Relaxed structures: P42/n Hf3Ge(100) on Cm AlGa3N4(010) [wurtzite (11-20)]

2 cells of Hf3Ge(100) on 2 of AlGa3N4(010), with [001] along [101]; the film is strained by +0.6% and −4.8% in the plane and +1.6% along its normal. The learned potential PET-MAD placed the film on the substrate, for up to three pairs of terminations. DFT then relaxed up to 6 Å on each side of the interface, with the rest of the substrate held and the rest of the film rigid, and the same atoms of each slab alone.

The interface (24 Al, 72 Ga, 24 Ge, 72 Hf and 96 N atoms), relaxed in r2SCAN+rVV10:
288
Lattice="0.0009 10.2742 0 -10.9508 0 0 0 0 48" pbc="T T F"
N -10.074 0.645 6.673
N -4.598 0.645 6.673
N -10.047 5.853 6.716
N -4.572 5.853 6.716
N -8.239 8.364 6.729
N -2.763 8.364 6.729
N -8.195 3.216 6.781
N -2.72 3.216 6.781
Ga -9.868 2.449 6.938
Ga -4.393 2.449 6.938
Ga -8.413 5.029 6.923
Ga -2.938 5.029 6.923
Ga -8.393 10.172 6.925
Ga -2.918 10.172 6.925
Al -9.858 7.612 6.957
Al -4.383 7.612 6.957
Ga -5.501 0.002 8.242
Ga -0.025 0.002 8.242
Ga -5.489 5.155 8.242
Ga -0.014 5.155 8.242
N -7.305 0.691 8.282
N -1.829 0.691 8.282
Al -7.286 2.589 8.274
Al -1.81 2.589 8.274
N -5.515 3.203 8.292
N -0.04 3.203 8.292
N -7.301 5.781 8.284
N -1.826 5.781 8.284
Ga -7.281 7.72 8.253
Ga -1.806 7.72 8.253
N -10.914 8.324 8.307
N -5.439 8.324 8.307
Ga -8.213 0.014 9.899
Ga -2.738 0.014 9.899
N -10.051 0.633 9.862
N -4.576 0.633 9.862
Ga -10.031 2.582 9.9
Ga -4.556 2.582 9.9
N -8.167 3.173 9.881
N -2.692 3.173 9.881
Ga -8.22 5.136 9.893
Ga -2.744 5.136 9.893
N -10.042 5.814 9.867
N -4.567 5.814 9.867
Al -10.029 7.716 9.899
Al -4.553 7.716 9.899
N -8.237 8.336 9.875
N -2.762 8.336 9.875
N -7.292 0.689 11.456
N -1.817 0.689 11.456
Al -7.297 2.587 11.456
Al -1.822 2.587 11.456
N -5.51 3.205 11.456
N -0.035 3.205 11.456
Ga -10.941 5.158 11.456
Ga -5.465 5.158 11.456
N -7.299 5.774 11.456
N -1.823 5.774 11.456
Ga -7.298 7.718 11.456
Ga -1.823 7.718 11.456
N -10.909 8.312 11.456
N -5.434 8.312 11.456
Ga -5.475 10.273 11.456
Ga 0.001 10.273 11.456
Ga -8.204 0.021 13.037
Ga -2.728 0.021 13.037
N -10.037 0.637 13.037
N -4.562 0.637 13.037
Ga -10.037 2.581 13.037
Ga -4.561 2.581 13.037
N -8.172 3.175 13.037
N -2.697 3.175 13.037
Ga -8.213 5.136 13.037
Ga -2.737 5.136 13.037
N -10.03 5.827 13.037
N -4.554 5.827 13.037
Al -10.035 7.724 13.037
Al -4.559 7.724 13.037
N -8.247 8.342 13.037
N -2.772 8.342 13.037
N -7.292 0.689 14.617
N -1.817 0.689 14.617
Al -7.297 2.587 14.617
Al -1.822 2.587 14.617
N -5.51 3.205 14.617
N -0.035 3.205 14.617
Ga -10.941 5.158 14.617
Ga -5.465 5.158 14.617
N -7.299 5.774 14.617
N -1.823 5.774 14.617
Ga -7.298 7.718 14.617
Ga -1.823 7.718 14.617
N -10.909 8.312 14.617
N -5.434 8.312 14.617
Ga -5.475 10.273 14.617
Ga 0.001 10.273 14.617
Ga -8.204 0.021 16.198
Ga -2.728 0.021 16.198
N -10.037 0.637 16.198
N -4.562 0.637 16.198
Ga -10.037 2.581 16.198
Ga -4.561 2.581 16.198
N -8.172 3.175 16.198
N -2.697 3.175 16.198
Ga -8.213 5.136 16.198
Ga -2.737 5.136 16.198
N -10.03 5.827 16.198
N -4.554 5.827 16.198
Al -10.035 7.724 16.198
Al -4.559 7.724 16.198
N -8.247 8.342 16.198
N -2.772 8.342 16.198
N -7.292 0.689 17.779
N -1.817 0.689 17.779
Al -7.297 2.587 17.779
Al -1.822 2.587 17.779
N -5.51 3.205 17.779
N -0.035 3.205 17.779
Ga -10.941 5.158 17.779
Ga -5.465 5.158 17.779
N -7.299 5.774 17.779
N -1.823 5.774 17.779
Ga -7.298 7.718 17.779
Ga -1.823 7.718 17.779
N -10.909 8.312 17.779
N -5.434 8.312 17.779
Ga -5.475 10.273 17.779
Ga 0.001 10.273 17.779
N -4.557 0.645 19.344
Ga -4.559 2.585 19.349
N -8.183 3.189 19.342
N -2.698 3.182 19.348
N -4.549 5.829 19.345
Al -4.556 7.727 19.348
N -8.249 8.354 19.35
Ga -8.218 0.03 19.357
Ga -2.722 0.023 19.354
N -10.048 0.638 19.381
Ga -10.04 2.584 19.373
Ga -8.226 5.148 19.357
Ga -2.731 5.14 19.354
N -10.04 5.824 19.379
Al -10.035 7.726 19.372
N -2.765 8.348 19.354
Ga -5.504 0.017 20.907
N -7.318 0.708 20.936
N -1.788 0.693 20.913
Al -7.31 2.608 20.91
Al -1.792 2.588 20.9
N -5.519 3.224 20.916
Ga -5.494 5.173 20.907
N -7.322 5.8 20.935
N -1.793 5.785 20.911
Ga -7.307 7.739 20.924
Ga -1.789 7.719 20.909
N -5.447 8.336 20.909
Ga -10.924 0.005 21.009
N -0.011 3.205 20.972
Ga -10.916 5.16 21.006
N -10.889 8.315 20.968
N -4.522 0.678 22.42
N -4.516 5.86 22.42
Ga -2.702 0.027 22.471
Ga -4.53 2.61 22.473
N -8.198 3.241 22.476
N -2.688 3.203 22.452
Ga -2.71 5.147 22.468
Ga -8.24 5.194 22.546
Al -4.538 7.751 22.465
N -8.266 8.396 22.507
N -2.76 8.364 22.471
Ga -8.228 0.074 22.554
N -10.064 0.637 22.641
Ga -10.043 2.582 22.598
N -10.057 5.82 22.631
Al -10.049 7.723 22.588
Al -1.787 2.577 23.949
Al -7.2 2.686 23.921
N -7.205 0.811 24.007
N -5.441 3.264 24.037
Ga -5.334 5.263 24.05
N -7.216 5.869 24.017
Ga -1.829 7.719 24.004
Ga -7.242 7.824 23.99
N -5.388 8.388 24.001
Ga -5.339 0.121 24.053
N -1.882 0.697 24.07
N -1.88 5.755 24.081
N -10.945 8.297 24.139
N -0.042 3.167 24.176
Ga -10.88 0.056 24.429
Ga -10.88 5.19 24.42
Hf -3.172 0.631 25.717
Hf -3.182 5.761 25.712
Hf -7.069 0.809 26.082
Hf -5.194 3.297 26.139
Hf -7.077 5.94 26.08
Hf -5.197 8.428 26.098
Hf -10.846 2.563 26.239
Ge -7.991 3.391 26.248
Hf -10.836 7.703 26.189
Ge -7.998 8.545 26.26
Ge -2.547 3.093 26.379
Ge -2.547 8.226 26.401
Hf -9.864 5.054 27.273
Hf -9.872 10.195 27.271
Ge -4.896 0.738 27.946
Ge -4.892 5.864 27.949
Hf -2.045 4.862 28.181
Hf -2.041 9.993 28.195
Hf -8.607 2.143 28.465
Hf -8.609 7.277 28.462
Hf -7.132 4.645 28.992
Hf -7.13 9.783 28.99
Ge -0.208 1.322 29.159
Hf -2.902 2.278 29.228
Ge -0.209 6.459 29.157
Hf -2.909 7.415 29.258
Hf -10.923 3.777 29.93
Hf -10.915 8.912 29.933
Hf -6.127 2.009 30.227
Hf -6.128 7.142 30.23
Hf -4.056 4.801 30.525
Hf -4.058 9.943 30.527
Ge -8.408 3.381 31.017
Ge -8.404 8.517 31.017
Hf -9.189 0.855 31.117
Hf -9.189 5.992 31.117
Hf -1.241 0.849 31.712
Hf -1.241 5.986 31.712
Ge -1.982 3.384 31.881
Ge -1.982 8.521 31.881
Hf -6.358 4.719 32.319
Hf -6.358 9.856 32.319
Hf -4.33 2.144 32.575
Hf -4.329 7.281 32.575
Hf -10.381 3.669 32.929
Hf -10.38 8.806 32.929
Hf -7.594 2.246 33.405
Hf -7.594 7.383 33.405
Ge -10.239 1.133 33.682
Ge -10.238 6.271 33.682
Hf -3.231 4.815 33.832
Hf -3.23 9.953 33.832
Hf -1.72 2.272 34.532
Hf -1.719 7.41 34.532
Ge -5.663 0.814 34.681
Ge -5.662 5.951 34.681
Hf -8.308 4.838 34.96
Hf -8.308 9.976 34.96
Hf -5.517 3.415 35.433
Hf -5.517 8.552 35.433
Hf -0.62 4.937 35.784
Hf -0.62 10.074 35.784
Hf -9.543 2.363 36.049
Hf -9.542 7.5 36.049
Ge -2.957 3.698 36.497
Ge -2.957 8.835 36.497
Hf -3.698 1.091 36.63
Hf -3.698 6.228 36.63
Hf -6.729 1.091 37.245
Hf -6.729 6.229 37.245
Ge -7.479 3.691 37.405
Ge -7.478 8.828 37.405
Hf -0.876 2.412 37.908
Hf -0.875 7.549 37.908
Hf -9.83 4.917 38.106
Hf -9.829 10.055 38.106
Hf -4.916 3.411 38.472
Hf -4.915 8.548 38.472
Hf -2.135 4.816 39.05
Hf -2.135 9.953 39.05
Ge -4.776 0.821 39.137
Ge -4.776 5.958 39.137
Hf -8.681 2.21 39.412
Hf -8.68 7.347 39.412
Hf -7.236 4.744 40.091
Hf -7.236 9.882 40.091
Ge -0.172 1.218 40.376
Ge -0.172 6.355 40.376
Hf -2.799 2.213 40.487
Hf -2.799 7.35 40.487
Hf -10.787 3.786 40.795
Hf -10.786 8.923 40.795
Hf -6.011 2.171 41.15
Hf -6.011 7.308 41.15
Hf -4.332 4.598 41.346
Hf -4.332 9.735 41.346

The strained slab of P42/n Hf3Ge(100) alone (24 Ge and 72 Hf atoms), relaxed in r2SCAN+rVV10:
96
Lattice="0.0009 10.2742 0 -10.9508 0 0 0 0 30.24" pbc="T T F"
Ge -2.78 3.827 7.154
Ge -2.78 8.964 7.154
Hf -3.507 1.244 7.469
Hf -3.507 6.381 7.47
Ge -7.47 3.774 7.932
Ge -7.47 8.912 7.932
Hf -6.68 1.173 7.954
Hf -6.679 6.31 7.954
Hf -0.816 2.524 8.656
Hf -0.816 7.661 8.656
Hf -9.766 4.975 8.892
Hf -9.766 10.112 8.892
Hf -4.906 3.601 8.954
Hf -4.906 8.738 8.954
Hf -2.124 4.986 9.696
Hf -2.124 10.123 9.696
Ge -4.753 0.99 9.874
Ge -4.752 6.128 9.874
Hf -8.668 2.373 10.003
Hf -8.667 7.51 10.003
Hf -7.198 4.92 10.684
Hf -7.198 10.057 10.684
Ge -0.151 1.248 10.921
Ge -0.151 6.385 10.921
Hf -2.829 2.377 11.165
Hf -2.829 7.514 11.165
Hf -10.948 3.782 11.607
Hf -10.948 8.919 11.607
Hf -6.082 2.241 11.961
Hf -6.081 7.378 11.961
Hf -4.028 4.893 12.25
Hf -4.027 10.03 12.25
Ge -8.412 3.502 12.683
Ge -8.412 8.639 12.683
Hf -9.162 0.973 12.85
Hf -9.161 6.11 12.85
Hf -1.214 0.967 13.445
Hf -1.213 6.104 13.445
Ge -1.955 3.502 13.614
Ge -1.954 8.639 13.614
Hf -6.33 4.837 14.052
Hf -6.33 9.974 14.052
Hf -4.302 2.262 14.308
Hf -4.301 7.399 14.308
Hf -10.353 3.787 14.662
Hf -10.353 8.924 14.662
Hf -7.567 2.364 15.137
Hf -7.566 7.501 15.137
Ge -10.211 1.251 15.414
Ge -10.21 6.388 15.414
Hf -3.203 4.933 15.565
Hf -3.203 10.07 15.565
Hf -1.692 2.39 16.265
Hf -1.692 7.527 16.265
Ge -5.635 0.932 16.413
Ge -5.635 6.069 16.413
Hf -8.28 4.956 16.693
Hf -8.28 10.093 16.693
Hf -5.49 3.533 17.165
Hf -5.489 8.67 17.165
Hf -0.593 5.055 17.516
Hf -0.592 10.192 17.516
Hf -9.515 2.481 17.781
Hf -9.514 7.618 17.781
Ge -2.929 3.815 18.23
Ge -2.929 8.953 18.23
Hf -3.671 1.208 18.362
Hf -3.67 6.345 18.362
Hf -6.702 1.209 18.977
Hf -6.701 6.346 18.977
Ge -7.451 3.809 19.137
Ge -7.451 8.946 19.137
Hf -0.848 2.53 19.641
Hf -0.848 7.667 19.641
Hf -9.802 5.035 19.839
Hf -9.802 10.172 19.839
Hf -4.888 3.529 20.204
Hf -4.888 8.666 20.204
Hf -2.107 4.934 20.782
Hf -2.107 10.071 20.782
Ge -4.749 0.939 20.869
Ge -4.748 6.076 20.869
Hf -8.653 2.328 21.145
Hf -8.653 7.465 21.145
Hf -7.208 4.862 21.823
Hf -7.208 9.999 21.823
Ge -0.145 1.336 22.108
Ge -0.144 6.473 22.108
Hf -2.772 2.331 22.219
Hf -2.771 7.468 22.219
Hf -10.759 3.904 22.527
Hf -10.759 9.041 22.527
Hf -5.983 2.288 22.883
Hf -5.983 7.425 22.883
Hf -4.304 4.716 23.079
Hf -4.304 9.853 23.079
